Relaxed structures: amorphous La0.5Y0.5O1.29N0.14 on 4H-SiC

The learned potential PET-MAD made the insulator by melting and quenching. DFT then relaxed each cell, the stacks only partly.

A cell of the glass alone (La20N6O51Y20), relaxed in r2SCAN:
97
Lattice="12.2086 0.106 0.2717 0.106 11.9553 0.0193 0.2717 0.0193 11.7459" pbc="T T T"
O 4.204 11.842 0.178
La 10.152 4.974 0.378
O 6.217 2.748 0.491
La 6.169 5.046 0.509
O 9.637 2.821 0.842
N 7.343 11.919 0.772
O 10.183 8.911 0.914
O 7.336 9.004 0.871
Y 5.638 10.364 0.965
O 8.214 6.326 1.138
Y 2.858 1.214 1.548
O 2.074 11.02 1.569
O 10.707 11.872 1.643
O 0.651 1.679 1.8
O 2.499 3.836 1.849
Y 8.902 10.617 1.863
O 11.339 5.614 2.26
Y 6.619 1.499 2.359
O 5.564 5.888 2.519
Y 0.358 3.807 2.618
Y 7.006 7.671 2.668
Y 0.23 11.599 2.707
O 4.617 0.87 2.884
La 11.058 7.887 2.85
O 5.516 9.519 3.038
La 3.494 5.205 3.508
O 8.848 8.786 3.549
La 2.989 9.814 3.541
O 0.326 9.512 3.574
O 8.008 11.871 3.585
O 7.648 2.909 3.656
O 1.962 0.449 4.136
O 2.909 7.61 4.103
O 1.109 5.026 4.246
O 11.382 2.987 4.58
La 9.279 1.533 4.689
O 11.312 0.18 4.816
O 6.842 7.022 4.831
Y 6.491 10.798 4.755
Y 3.908 1.414 4.937
O 4.492 3.597 4.89
La 6.932 4.582 5.092
O 11.026 7.28 5.153
Y 1.284 6.817 5.482
Y 0.524 1.465 5.632
O 4.08 10.068 5.604
La 10.911 4.883 5.895
La 8.703 7.968 5.857
N 5.639 0.515 6.002
La 4.812 7.719 5.998
La 11.402 10.177 5.982
O 3.225 6.003 6.234
O 2.462 2.194 6.475
O 8.599 3.019 6.505
O 8.838 5.787 6.595
O 0.822 8.63 6.619
N 7.245 9.768 6.653
O 9.414 0.332 6.825
Y 3.777 4.101 7.144
O 0.547 11.637 7.203
N 6.038 4.487 7.26
Y 6.482 2.08 7.416
O 11.767 2.972 7.544
O 12.261 5.986 7.537
La 2.467 9.907 7.519
Y 5.402 10.825 7.673
N 4.385 8.622 8.1
Y 8.592 10.905 8.122
Y 9.825 2.142 8.172
N 10.371 9.445 8.307
O 4.55 2.289 8.487
La 7.915 4.942 8.585
La 2.278 1.585 8.773
Y 11.9 7.875 8.753
O 6.771 11.937 8.941
O 2.172 4.049 9.011
O 3.592 11.515 8.993
O 7.631 2.606 9.23
Y 12.138 4.537 9.215
O 1.04 9.294 9.434
Y 11.771 11.09 9.353
O 9.97 0.463 9.693
O 10.098 3.765 9.695
La 4.974 7.426 10.005
O 7.184 6.527 10.237
O 10.995 6.491 10.226
O 0.863 0.198 10.258
La 5.346 1.383 10.49
La 2.726 10.465 11.042
La 8.528 1.626 11.205
O 3.127 2.131 11.165
O 4.379 5.467 11.18
La 9.032 7.978 11.178
O 0.362 3.876 11.253
Y 2.618 4.173 11.265
O 4.53 9.043 11.526
La 11.831 1.645 11.986

A cell of the glass alone (La20N6O51Y20), relaxed in r2SCAN:
97
Lattice="12.0529 -0.0876 0.2118 -0.0876 10.9197 0.3646 0.2118 0.3646 12.4828" pbc="T T T"
O 5.796 2.33 0.342
O 2.853 0.501 0.428
O 2.582 3.56 0.668
La 5.375 0.034 0.849
Y 8.555 8.938 0.768
O 5.806 5.211 0.883
N 9.454 6.883 1.026
Y 11.837 -0.042 1.288
La 8.265 1.881 1.543
O 6.715 8.197 1.62
La 0.46 3.706 1.76
O 0.949 9.047 1.786
La 4.593 3.458 2.037
La 7.754 5.678 2.215
O 10.043 9.679 2.24
O 3.893 9.244 2.255
O 0.871 1.223 2.594
La 11.095 7.332 2.648
O 4.512 1.278 2.712
Y 2.705 0.068 3.003
Y 2.404 7.731 3.047
O 7.275 3.233 3.138
O 7.019 10.855 3.095
O 9.904 1.599 3.164
O 0.976 6.086 3.16
Y 5.864 8.577 3.732
O 9.581 5.614 3.814
O 11.709 3.646 4.164
O 6.852 6.588 4.198
O 4.089 7.175 4.311
La 9.237 10.392 4.449
La 6.07 1.229 4.494
O 1.741 9.189 4.53
O 4.695 3.302 4.717
La 9.3 3.335 4.804
La 0.31 1.795 4.863
O 10.597 8.251 4.886
O 2.465 1.043 4.979
Y 0.396 5.402 5.302
O 4.879 9.89 5.312
La 5.287 5.423 5.442
O 7.575 8.974 5.383
La 8.797 6.877 5.642
O 8.259 1.245 5.757
Y 3.171 8.439 6.137
Y 0.07 9.064 6.088
O 10.92 10.834 6.161
La 3.512 2.258 6.531
N 1.651 3.852 6.534
O 7.79 4.376 6.524
N 1.352 6.995 6.571
O 10.646 2.689 6.817
O 10.702 5.653 6.976
O 5.608 1.123 7.113
La 6.29 9.57 7.247
N 4.46 7.057 7.326
Y 9.728 0.782 7.451
O 4.85 4.184 7.606
Y 6.794 2.875 7.788
O 2.163 9.588 7.849
Y 2.848 5.414 7.866
O 7.945 7.012 7.935
Y 0.155 3.282 8.15
Y 9.174 4.946 8.437
O 8.124 10.188 8.534
N 11.207 8.921 8.601
La 12.093 6.786 8.746
Y 5.986 6.262 8.77
O 11.674 1.223 9.084
O 8.374 1.796 9.128
Y 9.08 8.365 9.285
O 7.212 4.412 9.403
O 2.204 6.855 9.527
O 5.733 8.522 9.457
Y 3.499 8.67 9.464
Y 0.62 10.386 9.497
O 1.976 3.881 9.654
O 10.752 4.006 9.73
O 9.908 6.485 9.861
O 2.64 10.468 10.416
Y 7.219 10.819 10.526
O 5.147 5.863 10.745
La 10.018 2.175 10.942
O 8.098 8.923 11.175
La 1.969 2.11 11.35
La 2.686 5.713 11.51
Y 6.714 4.327 11.61
O 5.473 10.271 11.691
O 0.451 10.821 11.814
La 10.448 5.652 11.924
O 3.437 7.943 11.855
O 8.453 0.584 11.989
La 5.785 7.888 12.025
N 8.838 3.962 12.371
Y 2.505 9.819 12.523
O 0.56 5.761 12.61
O 11.937 2.388 12.67

A cell of the glass alone (La20N6O51Y20), relaxed in r2SCAN:
97
Lattice="11.5487 0.1416 0.0524 0.1416 11.7718 0.2265 0.0524 0.2265 12.4606" pbc="T T T"
O 3.434 1.252 0.087
O 4.229 5.394 0.359
La 8.642 7.164 0.44
Y 1.142 8.02 0.46
O 0.605 4.11 0.69
Y 6.867 10.7 0.664
Y 3.067 10.852 0.693
O 9.457 5.026 0.759
O 10.628 8.87 0.889
La 11.019 11.497 0.876
O 3.144 8.607 1.285
O 6.236 3.65 1.913
La 4.981 1.52 2.028
O 1.507 11.334 2.102
O 3.36 3.414 2.198
O 5.684 7.311 2.203
O 4.955 10.819 2.192
Y 4.794 5.2 2.485
La 10.897 5.058 2.59
O 0.512 7.045 2.567
O 7.176 0.999 2.69
O 7.925 9.365 2.667
O 9.252 6.765 3.048
Y 10.304 8.729 3.054
Y 4.411 8.937 3.108
O 10.359 11.113 3.233
Y 7.27 7.453 3.763
La 7.289 3.191 4.016
La 8.268 11.269 4.14
O 0.846 1.802 4.223
O 3.445 5.708 4.156
O 4.84 2.28 4.328
La 1.187 11.121 4.318
La 2.492 3.364 4.355
O 9.492 3.967 4.4
O 6.379 5.423 4.377
O 2.804 9.273 4.529
La 1.547 7.161 4.771
O 11.505 9.089 4.918
O 0.576 4.995 5.095
N 5.528 8.326 5.268
O 8.154 1.454 5.411
La 10.463 2.053 5.469
O 8.662 8.075 5.492
Y 4.858 6.218 5.829
La 9.722 6.043 5.876
Y 4.649 1.212 6.14
O 3.019 11.705 6.16
Y 3.863 9.685 6.395
O 11.672 11.633 6.611
Y 7.188 9.168 6.678
O 2.846 6.608 6.803
O 8.77 10.647 6.778
Y 10.711 9.653 6.902
N 3.023 2.891 7.006
O 5.727 10.919 6.967
O 11.339 3.044 7.316
O 11.281 7.173 7.307
La 1.195 4.687 7.448
O 6.013 2.146 7.526
Y 7.64 0.658 7.606
La 1.629 1.013 7.648
O 8.669 5.341 7.741
O 5.381 5.714 7.946
Y 4.792 3.653 8.341
O 3.184 9.163 8.408
O 7.361 8.703 8.725
O 9.162 1.609 8.756
Y 9.69 3.72 8.757
La 3.315 6.94 9.107
O 11.128 9.614 9.122
La 7.25 6.531 9.437
Y 11.211 7.164 9.578
La 5.363 10.121 9.572
O 3.166 11.87 9.564
N 11.454 4.88 9.671
Y 1.588 9.861 9.916
N 7.14 11.614 9.88
O 5.12 7.77 10.045
La 8.848 9.88 10.332
N 4.626 3.429 10.514
O 9.33 7.495 10.591
O 8.467 3.733 10.656
N 1.58 7.745 10.662
Y 4.716 1.192 10.765
Y 8.397 1.418 10.877
Y 10.603 4.07 11.772
O 6.919 6.308 11.762
O 4.895 10.669 11.815
O 10.401 1.91 11.899
La 6.485 4.091 12.045
O 7.213 9.09 12.023
O 1.324 10.375 12.009
O 6.458 1.467 12.186
O 8.951 11.333 12.243
La 2.782 3.843 12.414
La 5.061 7.814 12.357

A cell of the glass alone (La20N6O51Y20), relaxed in r2SCAN:
97
Lattice="11.7287 -0.042 0.2605 -0.042 11.8019 0.2739 0.2605 0.2739 11.9051" pbc="T T T"
O 2.183 9.726 0.322
La 8.687 4.236 0.352
Y 1.518 1.962 0.585
Y 10.619 7.354 0.742
La 6.849 8.822 0.748
Y 1.375 5.037 0.802
La 0.07 10.546 0.88
La 8.091 0.615 1.17
La 3.984 10.889 1.398
O 3.104 3.473 1.454
O 2.824 6.625 1.562
Y 4.777 5.558 1.79
O 7.075 5.104 1.941
O 6.425 10.794 1.863
O 1.411 0.244 2.074
O 8.792 8.105 2.091
N 11.438 5.97 2.248
O 0.473 3.1 2.3
O 9.218 2.935 2.353
O 5.688 7.539 2.425
O 9.994 11.476 2.377
O 5.44 1.519 2.463
O 0.143 9.238 3.086
La 1.227 7.168 3.395
La 7.154 3.103 3.498
Y 7.621 6.716 3.472
La 3.26 2.288 3.647
O 4.964 4.207 3.631
Y 10.537 4.444 3.574
La 11.126 1.255 3.67
N 3.848 10.526 3.757
La 9.382 9.717 3.935
Y 1.671 10.614 4.101
Y 5.901 11.662 4.172
O 7.848 0.898 4.264
Y 4.851 8.592 4.344
O 8.466 4.912 4.481
O 6.957 9.627 4.473
O 1.479 0.646 4.941
O 3.177 7.247 4.924
O 10.785 2.945 5.215
O 2.556 3.823 5.184
O 6.266 6.827 5.206
O 11.743 5.87 5.26
O 9.08 7.901 5.447
O 4.742 1.177 5.479
La 4.342 5.282 5.484
O 10.323 11.282 5.498
Y 0.594 4.03 6.016
O 1.749 9.807 6.229
Y 8.662 0.518 6.428
Y 7.169 8.64 6.462
N 4.838 9.368 6.706
Y 3.488 11.331 6.696
La 7.955 5.138 6.777
Y 10.878 7.388 6.808
Y 11.804 11.223 7.191
O 7.495 2.29 7.252
O 5.433 4.441 7.306
La 3.012 7.98 7.33
Y 5.375 2.184 7.55
O 7.74 10.48 7.689
O 1.675 0.312 8.01
N 9.785 5.956 7.957
O 0.878 7.072 7.981
N 10.181 0.602 8.12
O 0.792 3.716 8.074
O 6.939 7.035 8.057
O 10.883 9.319 8.181
O 4.614 11.889 8.553
La 5.659 9.48 9.146
Y 5.532 5.423 9.41
O 4.375 7.361 9.368
O 2.617 9.393 9.383
La 11.741 1.861 9.479
Y 0.585 8.683 9.532
O 5.58 2.92 9.62
Y 8.54 6.872 9.572
La 8.112 2.377 9.659
La 9.295 10.528 9.654
La 11.771 5.299 9.809
O 7.585 5.009 10.014
La 2.884 11.617 10.157
O 10.05 3.32 10.402
O 7.686 8.813 10.377
O 8.457 0.288 10.881
O 0.926 0.734 11.046
O 1.136 3.848 11.144
N 1.111 7.094 11.104
O 9.906 6.402 11.237
Y 3.245 8.037 11.346
O 10.929 9.517 11.314
O 5.058 9.601 11.487
O 4.963 5.4 11.569
O 3.679 1.225 11.735
La 5.176 2.99 11.937
O 7.502 2.739 11.99

A cell of the glass alone (La20N6O51Y20), relaxed in r2SCAN:
97
Lattice="11.4554 0.0097 -0.034 0.0097 12.0292 -0.1237 -0.034 -0.1237 12.1795" pbc="T T T"
O 9.457 2.587 0.267
Y 11.119 6.459 0.273
La 2.494 8.768 0.252
O 9.773 11.734 0.311
La 6.004 7.464 0.451
La 2.155 3.541 0.827
O 0.988 1.5 0.987
La 8.294 4.472 1.135
O 4.578 9.226 1.082
O 10.476 8.489 1.156
O 1.209 10.668 1.353
O 7.563 9.316 1.522
O 9.88 5.865 2.004
O 1.644 5.549 2.094
La 10.316 1.254 2.18
La 5.839 1.909 2.18
O 7.161 6.466 2.161
O 5.347 11.624 2.201
N 3.547 2.453 2.417
La 2.388 0.42 2.598
Y 8.874 7.793 2.746
O 2.314 8.516 2.902
Y 0.201 9.423 2.965
O 7.987 0.95 3.147
O 7.043 3.773 3.083
Y 7.48 10.89 3.087
La 4.245 9.711 3.443
O 10.041 3.073 3.611
Y 3.177 6.363 3.578
O 9.423 10.021 3.554
La 11.365 5.385 3.739
O 5.043 7.627 4.025
O 10.727 7.677 4.037
O 0.616 0.708 4.057
Y 6.522 5.65 4.125
Y 8.043 2.566 4.721
Y 3.451 2.876 4.655
O 1.528 3.685 4.762
N 4.525 4.876 4.832
O 3.495 0.416 4.877
O 6.273 10.308 4.85
O 8.053 7.496 5.018
O 1.783 6.576 5.108
O 0.438 9.996 5.21
Y 11.268 2.402 5.386
Y 9.793 9.197 5.601
O 7.545 4.645 5.917
O 10.814 4.794 5.973
O 3.385 9.657 5.973
Y 1.847 11.596 5.963
N 6.24 2.094 6.24
Y 1.597 8.388 6.235
La 6.009 8.394 6.154
La 5.285 0.019 6.464
N 9.403 1.79 6.467
Y 9.151 6.056 6.687
Y 5.353 4.019 6.817
La 1.585 4.99 6.838
O 0.828 1.219 7.054
O 3.308 3.292 7.196
O 10.673 7.794 7.156
O 8.966 10.45 7.202
Y 8.064 2.895 7.814
O 3.354 0.177 7.946
O 7.493 7.391 7.888
La 10.287 0.276 8.026
O 1.284 10.02 7.971
O 5.583 9.978 7.999
O 1.985 7.117 8.152
O 9.187 4.691 8.512
Y 2.159 2.046 8.741
Y 3.381 10.244 8.692
O 0.986 3.965 8.843
O 6.308 4.076 8.84
La 7.749 9.55 8.975
Y 0.153 8.498 9.068
O 8.8 1.638 9.45
O 0.382 1.224 9.921
La 7.708 5.913 9.854
O 10.25 9.86 10.116
La 10.625 3.485 10.239
La 2.332 5.705 10.175
O 3.128 3.236 10.688
La 5.375 3.222 10.789
O 0.855 7.456 10.925
N 3.019 10.496 10.906
O 7.368 10.866 10.926
O 7.61 8.025 10.953
Y 8.272 0.852 11.429
O 9.473 5.388 11.352
La 0.623 11.595 11.406
O 0.722 4.664 11.577
O 6.512 4.989 11.749
O 3.772 6.732 11.663
La 5.261 11.041 11.99
N 6.174 1.41 12.076
Y 9.018 9.558 12.052

A cell of the glass alone (La20N6O51Y20), relaxed in r2SCAN:
97
Lattice="12.0875 -0.0393 0.3659 -0.0393 11.9123 0.2661 0.3659 0.2661 11.8538" pbc="T T T"
O 3.651 6.757 0.43
O 1.52 1.399 0.455
Y 2.493 8.534 0.734
O 3.53 10.555 0.666
O 10.736 0.9 0.776
O 4.361 3.652 1.089
N 11.028 3.795 1.265
O 8.07 3.912 1.28
O 9.739 6.763 1.294
O 0.508 7.881 1.354
Y 7.935 8.432 1.544
O 6.536 10.108 1.646
La 0.071 5.529 1.817
O 6.443 6.692 1.773
N 8 0.785 1.852
La 6.322 2.49 2.14
Y 9.652 2.296 2.338
La 2.585 2.455 2.321
N 10.043 10.065 2.261
La 12.04 11.6 2.486
La 4.083 5.997 2.646
Y 4.652 10.547 2.599
O 4.534 0.89 2.728
O 3.432 8.569 2.724
O 1.976 4.72 2.787
La 7.89 5.489 3.178
O 1.521 0.623 3.519
O 5.7 4.543 3.636
O 8.326 8.023 3.692
La 10.963 8.319 3.694
O 10.513 0.546 3.751
La 8.515 11.193 3.786
O 8.139 2.983 3.872
O 0.723 9.583 4.33
O 11.388 5.845 4.351
O 2.933 3.008 4.801
O 4.327 10.313 4.848
O 3.178 6.488 4.95
Y 2.729 8.711 4.859
La 3.555 0.643 4.96
La 1.421 4.919 5.34
O 8.075 5.588 5.58
La 4.797 4.023 5.715
La 0.131 11.585 5.664
O 10.259 8.283 5.867
Y 8.104 3.273 5.986
La 7.917 8.169 5.992
Y 10.225 5.828 6.228
O 7.556 10.483 6.27
O 4.955 1.726 6.499
O 1.971 0.466 6.594
O 10.007 3.78 6.633
O 3.255 8.834 7.064
O 3.1 4.623 7.188
O 12.131 6.375 7.287
O 10.807 0.364 7.375
O 0.479 3.685 7.374
O 6.495 3.936 7.428
La 5.273 10.105 7.371
O 6.108 7.705 7.511
O 8.192 1.771 7.586
O 0.41 9.985 7.691
La 2.234 2.415 7.904
O 9.052 6.998 7.934
Y 11.137 8.299 7.854
La 3.885 6.66 7.957
Y 8.548 11.523 8.09
Y 6.031 1.798 8.331
La 10.501 2.459 8.442
Y 7.14 5.769 8.444
O 9.711 9.741 8.729
Y 0.428 5.494 8.937
Y 2.054 9.244 8.941
N 6.453 11.506 8.971
O 2.012 7.115 9.236
O 0.683 1.26 9.411
O 4.138 1.999 9.616
O 3.946 10.118 9.64
Y 11.495 11.286 9.595
N 5.26 5.637 9.668
O 9.699 0.461 9.942
Y 8.887 8.137 9.986
O 1.7 4.084 10.109
O 10.896 4.079 10.193
O 11.067 7.348 10.189
O 8.099 6.044 10.493
La 3.88 4.142 10.768
N 0.966 10.231 10.796
La 2.608 12.082 10.918
O 6.933 8.538 11.017
La 5.868 10.525 10.968
Y 12.282 2.726 11.537
Y 6.135 6.615 11.518
O 9.489 9.578 11.6
Y 9.785 5.206 11.788
Y 11.467 8.699 12.024
Y 9.399 11.788 12.34

A periodic stack with two interfaces, and hydrogen caps where the channel is cut (C120H24La18N6O57Si120Y18), relaxed in r2SCAN:
363
Lattice="9.2284 5.328 0 -9.2284 5.328 0 0 0 45.9794" pbc="T T T"
Si 3.101 5.348 -0.001
Si -6.146 5.33 0.329
Si 6.162 5.306 0.402
C -3.073 1.778 0.621
C 0.017 1.762 0.616
C 3.08 1.784 0.626
C -4.593 4.436 0.6
C -1.524 4.421 0.553
C 1.553 4.44 0.583
C 4.618 4.408 0.647
C -3.071 7.09 0.601
C 0.01 7.114 0.565
C -1.519 9.75 0.642
C 1.548 9.752 0.633
C 3.082 7.1 0.663
Si -3.076 1.781 2.543
Si 0.004 1.78 2.491
Si 3.077 1.78 2.534
Si -4.608 4.439 2.528
Si -1.526 4.441 2.461
Si 1.53 4.445 2.476
Si -3.07 7.097 2.481
Si 0.002 7.097 2.465
Si 3.069 7.101 2.514
Si -1.531 9.76 2.547
Si 1.538 9.763 2.538
Si 4.612 4.428 2.55
C -1.538 0.888 3.142
C 1.538 0.888 3.142
C -6.152 3.552 3.142
C -3.076 3.552 3.142
C 0 3.552 3.142
C 3.076 3.552 3.142
C 6.152 3.552 3.142
C -4.614 6.216 3.142
C -1.538 6.216 3.142
C 1.538 6.216 3.142
C 4.614 6.216 3.142
C 0 8.88 3.142
Si -1.538 0.888 5.036
Si 1.538 0.888 5.036
Si -6.152 3.552 5.036
Si -3.076 3.552 5.036
Si 0 3.552 5.036
Si 3.076 3.552 5.036
Si 6.152 3.552 5.036
Si -4.614 6.216 5.036
Si -1.538 6.216 5.036
Si 1.538 6.216 5.036
Si 4.614 6.216 5.036
Si 0 8.88 5.036
C -3.076 1.776 5.666
C 0 1.776 5.666
C 3.076 1.776 5.666
C -7.69 4.44 5.666
C -4.614 4.44 5.666
C -1.538 4.44 5.666
C 1.538 4.44 5.666
C 4.614 4.44 5.666
C 7.69 4.44 5.666
C -3.076 7.104 5.666
C 0 7.104 5.666
C 3.076 7.104 5.666
Si -3.076 1.776 7.554
Si 0 1.776 7.554
Si 3.076 1.776 7.554
Si -7.69 4.44 7.554
Si -4.614 4.44 7.554
Si -1.538 4.44 7.554
Si 1.538 4.44 7.554
Si 4.614 4.44 7.554
Si 7.69 4.44 7.554
Si -3.076 7.104 7.554
Si 0 7.104 7.554
Si 3.076 7.104 7.554
C 0 0 8.178
C -4.614 2.664 8.178
C -1.538 2.664 8.178
C 1.538 2.664 8.178
C 4.614 2.664 8.178
C -6.152 5.328 8.178
C -3.076 5.328 8.178
C 0 5.328 8.178
C 3.076 5.328 8.178
C 6.152 5.328 8.178
C -1.538 7.992 8.178
C 1.538 7.992 8.178
Si 0 0 10.071
Si -4.614 2.664 10.071
Si -1.538 2.664 10.071
Si 1.538 2.664 10.071
Si 4.614 2.664 10.071
Si -6.152 5.328 10.071
Si -3.076 5.328 10.071
Si 0 5.328 10.071
Si 3.076 5.328 10.071
Si 6.152 5.328 10.071
Si -1.538 7.992 10.071
Si 1.538 7.992 10.071
C -3.076 1.776 10.702
C 0 1.776 10.702
C 3.076 1.776 10.702
C -7.69 4.44 10.702
C -4.614 4.44 10.702
C -1.538 4.44 10.702
C 1.538 4.44 10.702
C 4.614 4.44 10.702
C 7.69 4.44 10.702
C -3.076 7.104 10.702
C 0 7.104 10.702
C 3.076 7.104 10.702
H -3.076 1.776 11.772
H 0 1.776 11.772
H 3.076 1.776 11.772
H -7.69 4.44 11.772
H -4.614 4.44 11.772
H -1.538 4.44 11.772
H 1.538 4.44 11.772
H 4.614 4.44 11.772
H 7.69 4.44 11.772
H -3.076 7.104 11.772
H 0 7.104 11.772
H 3.076 7.104 11.772
H -3.076 1.776 15.632
H 0 1.776 15.632
H 3.076 1.776 15.632
H -7.69 4.44 15.632
H -4.614 4.44 15.632
H -1.538 4.44 15.632
H 1.538 4.44 15.632
H 4.614 4.44 15.632
H 7.69 4.44 15.632
H -3.076 7.104 15.632
H 0 7.104 15.632
H 3.076 7.104 15.632
C -3.076 1.776 16.702
C 0 1.776 16.702
C 3.076 1.776 16.702
C -7.69 4.44 16.702
C -4.614 4.44 16.702
C -1.538 4.44 16.702
C 1.538 4.44 16.702
C 4.614 4.44 16.702
C 7.69 4.44 16.702
C -3.076 7.104 16.702
C 0 7.104 16.702
C 3.076 7.104 16.702
Si 0 0 17.333
Si -4.614 2.664 17.333
Si -1.538 2.664 17.333
Si 1.538 2.664 17.333
Si 4.614 2.664 17.333
Si -6.152 5.328 17.333
Si -3.076 5.328 17.333
Si 0 5.328 17.333
Si 3.076 5.328 17.333
Si 6.152 5.328 17.333
Si -1.538 7.992 17.333
Si 1.538 7.992 17.333
C 0 0 19.227
C -4.614 2.664 19.227
C -1.538 2.664 19.227
C 1.538 2.664 19.227
C 4.614 2.664 19.227
C -6.152 5.328 19.227
C -3.076 5.328 19.227
C 0 5.328 19.227
C 3.076 5.328 19.227
C 6.152 5.328 19.227
C -1.538 7.992 19.227
C 1.538 7.992 19.227
Si -3.076 1.776 19.85
Si 0 1.776 19.85
Si 3.076 1.776 19.85
Si -7.69 4.44 19.85
Si -4.614 4.44 19.85
Si -1.538 4.44 19.85
Si 1.538 4.44 19.85
Si 4.614 4.44 19.85
Si 7.69 4.44 19.85
Si -3.076 7.104 19.85
Si 0 7.104 19.85
Si 3.076 7.104 19.85
C -3.076 1.776 21.738
C 0 1.776 21.738
C 3.076 1.776 21.738
C -7.69 4.44 21.738
C -4.614 4.44 21.738
C -1.538 4.44 21.738
C 1.538 4.44 21.738
C 4.614 4.44 21.738
C 7.69 4.44 21.738
C -3.076 7.104 21.738
C 0 7.104 21.738
C 3.076 7.104 21.738
Si -1.538 0.888 22.369
Si 1.538 0.888 22.369
Si -6.152 3.552 22.369
Si -3.076 3.552 22.369
Si 0 3.552 22.369
Si 3.076 3.552 22.369
Si 6.152 3.552 22.369
Si -4.614 6.216 22.369
Si -1.538 6.216 22.369
Si 1.538 6.216 22.369
Si 4.614 6.216 22.369
Si 0 8.88 22.369
C -1.538 0.888 24.262
C 1.538 0.888 24.262
C -6.152 3.552 24.262
C -3.076 3.552 24.262
C 0 3.552 24.262
C 3.076 3.552 24.262
C 6.152 3.552 24.262
C -4.614 6.216 24.262
C -1.538 6.216 24.262
C 1.538 6.216 24.262
C 4.614 6.216 24.262
C 0 8.88 24.262
Si 1.524 4.433 24.825
Si 4.619 4.435 24.837
Si -3.072 1.78 24.918
Si 0.015 1.781 24.93
Si -4.603 4.439 24.908
Si -1.554 4.446 24.909
Si 7.683 4.446 24.94
Si -6.148 7.095 24.89
Si -3.066 7.093 24.917
Si -0.013 7.106 24.914
Si 3.076 7.119 24.85
Si 1.525 9.766 24.919
C 1.513 4.444 26.696
C 4.593 4.441 26.744
C -6.121 7.093 26.746
C -3.085 1.787 26.808
C 0.046 1.816 26.838
C -4.614 4.431 26.778
C -1.573 4.449 26.786
C -3.047 7.104 26.798
C -0.021 7.095 26.799
C 3.072 7.127 26.777
C 1.508 9.758 26.829
C 7.647 4.463 26.868
Si 3.04 5.338 26.942
Si -0.034 0.047 27.449
Si -1.529 2.683 27.414
Si -6.139 5.322 27.361
Si -0.024 5.301 27.376
Si 1.502 7.949 27.446
Si -4.583 7.972 27.367
Si -4.616 2.68 27.478
Si 1.668 2.718 27.497
Si -3.108 5.341 27.5
Si 6.075 5.366 27.478
Si -1.538 7.994 27.529
O -1.524 2.693 29.037
O 4.754 2.785 28.962
O 0.071 5.118 28.972
O -6.121 5.317 28.986
O -0.066 0.104 29.117
N 2.022 3.017 29.128
O -3.239 5.36 29.136
O 5.741 5.352 29.094
O 1.524 7.842 29.071
O 4.535 7.974 29.093
O -1.44 8.018 29.163
Y 3.5 4.465 30.025
Y 1.503 9.752 30.163
Y -5.041 6.583 30.433
La 0.277 2.678 30.576
La -3.141 3.391 30.61
La 7.266 4.635 30.717
La -0.075 6.467 30.691
O -7.231 6.225 31.388
O -1.476 1.423 31.544
O 4.363 3.263 31.521
O 2.089 5.508 31.535
O 0.234 8.731 31.652
O -1.194 4.625 31.815
O -4.48 5.278 32.135
O -3.659 2.651 32.971
La 3.255 7.303 33.049
O 6.833 4.571 33.105
Y -2.757 4.78 33.569
La -6.793 5.772 33.567
Y -1.915 1.382 33.776
La 4.882 3.447 33.795
La 1.16 4.437 33.968
La -0.515 8.593 33.961
O -2.566 6.999 34.145
O 3.807 5.549 34.202
O 0.116 0.296 34.309
O 0.749 6.628 34.379
O 2.622 2.554 34.46
O -1.039 3.482 34.526
O 2.702 8.988 34.505
O -3.416 4.691 35.766
O 6.721 6.609 36.059
O 1.844 4.787 36.208
Y -2.86 6.836 36.279
O -0.932 8.507 36.273
N 4.959 3.335 36.413
La 3.94 5.838 36.599
La 0.437 0.399 36.681
Y -1.595 3.453 36.705
Y 0.599 6.575 36.717
Y 2.76 2.738 36.825
La -5.504 3.878 36.756
N -6.5 5.807 37.218
O 0.412 2.633 37.268
Y 6.76 4.574 37.279
O -1.34 5.678 37.297
N 2.449 7.359 37.514
O 8.231 5.652 38.415
O 5.161 5.445 38.674
O -2.133 8.29 38.981
O 2.835 3.063 39.097
O -1.687 3.677 39.116
Y 0.585 3.264 39.511
O -5.256 3.442 39.476
O 0.594 5.655 39.456
Y -1.662 6.008 39.572
Y 4.928 3.397 39.665
Y 2.323 7.093 39.838
La -3.234 2.13 39.939
La -6.076 5.647 39.878
O -3.932 6.544 40.169
La -0.612 9.759 40.246
O 0.992 1.103 40.377
N 1.245 8.426 41.346
N 7.373 5.907 41.586
O 3.72 6.497 41.604
O 0.323 3.546 41.806
O 4.652 3.517 41.795
O -1.649 6.234 41.859
O -3.402 3.152 42.007
O -5.702 5.51 42.317
La 0.342 1.261 42.619
Y -3.89 6.781 42.563
Y 3.372 8.639 42.587
La 2.624 4.109 42.701
Y -1.626 4.197 42.842
La 5.707 6.106 43.028
Y -0.005 7.381 42.988
O 0.029 5.387 44.23
O -1.539 2.462 44.297
O 1.582 2.618 44.31
O 4.525 2.648 44.321
O -3.073 5.336 44.264
O 1.705 8.03 44.307
O -1.619 8.066 44.289
O 3.311 5.384 44.39
O 4.595 7.958 44.367
O 0.01 10.484 44.376
Si -1.503 2.624 45.91
Si 1.537 2.66 45.918
Si -3.05 5.336 45.877
Si 0.023 5.335 45.865
Si -4.595 7.959 45.908
Si -1.558 7.982 45.892
Si 1.584 7.975 45.919
Si 4.581 7.972 45.956
Si 0.013 10.646 45.951
